Relaxed structures from a DFT study of gaseous ZrCl4(OH2); name: aquatetrachlorozirconium

They can include metastable forms and fragments. An ion may have rearranged or come apart. Learned potentials proposed many of the starting structures.

The neutral form of ZrCl4(OH2) (4 Cl, 2 H, 1 O and 1 Zr atoms, singlet), relaxed in ωB97X-D3(BJ):
8
pbc="F F F"
Zr 0.411 0.391 0.633
Cl 0.305 2.004 -1.086
Cl -1.514 -0.526 1.646
Cl 1.051 1.798 2.367
Cl 2.235 -1.041 0.502
O -0.518 -0.873 -1.147
H -1.326 -1.355 -0.936
H -0.644 -0.4 -1.978

The cation of ZrCl4(OH2) (4 Cl, 2 H, 1 O and 1 Zr atoms, charge +1, doublet), relaxed in ωB97X-D3(BJ):
8
pbc="F F F"
Zr 0.54 0.396 0.286
Cl 0.516 2.092 -1.238
Cl -1.085 -0.158 2.053
Cl 0.799 1.57 2.405
Cl 2.411 -0.875 0.101
O -0.843 -0.806 -0.972
H -1.425 -1.53 -0.704
H -0.913 -0.689 -1.931

The anion of ZrCl4(OH2) (4 Cl, 2 H, 1 O and 1 Zr atoms, charge -1, doublet), relaxed in ωB97X-D3(BJ):
8
pbc="F F F"
Zr 0.413 0.383 0.633
Cl 0.087 1.795 -1.379
Cl -1.882 -0.276 1.332
Cl 0.838 1.694 2.646
Cl 2.579 -0.687 0.453
O -0.343 -1.136 -1.128
H -1.215 -1.307 -0.741
H -0.477 -0.465 -1.816

The neutral form of ZrCl3(OH2) (3 Cl, 2 H, 1 O and 1 Zr atoms, doublet), relaxed in ωB97X-D3(BJ):
7
pbc="F F F"
Zr -0.715 0.484 -0.439
Cl 0.592 -0.288 -2.27
Cl -1.833 2.458 -1.009
Cl -1.854 -0.637 1.323
O 1.127 -0.334 0.731
H 0.903 -0.896 1.483
H 1.779 -0.787 0.181

The cation of ZrCl3(OH2) (3 Cl, 2 H, 1 O and 1 Zr atoms, charge +1, singlet), relaxed in ωB97X-D3(BJ):
7
pbc="F F F"
Zr -0.186 0.744 -0.358
Cl 1.625 1.028 -1.702
Cl -0.355 2.307 1.281
Cl -2.139 0.452 -1.483
O 0.266 -1.176 0.597
H -0.317 -1.704 1.165
H 1.106 -1.652 0.5

The anion of ZrCl3(OH2) (3 Cl, 2 H, 1 O and 1 Zr atoms, charge -1, singlet), relaxed in ωB97X-D3(BJ):
7
pbc="F F F"
Zr -0.897 -0.143 -0.082
Cl 0.117 -1.999 -1.335
Cl -0.785 2.01 1.091
Cl -3.175 -0.849 0.231
O 1.388 0.468 -0.257
H 1.536 0.913 0.589
H 1.816 -0.4 -0.237
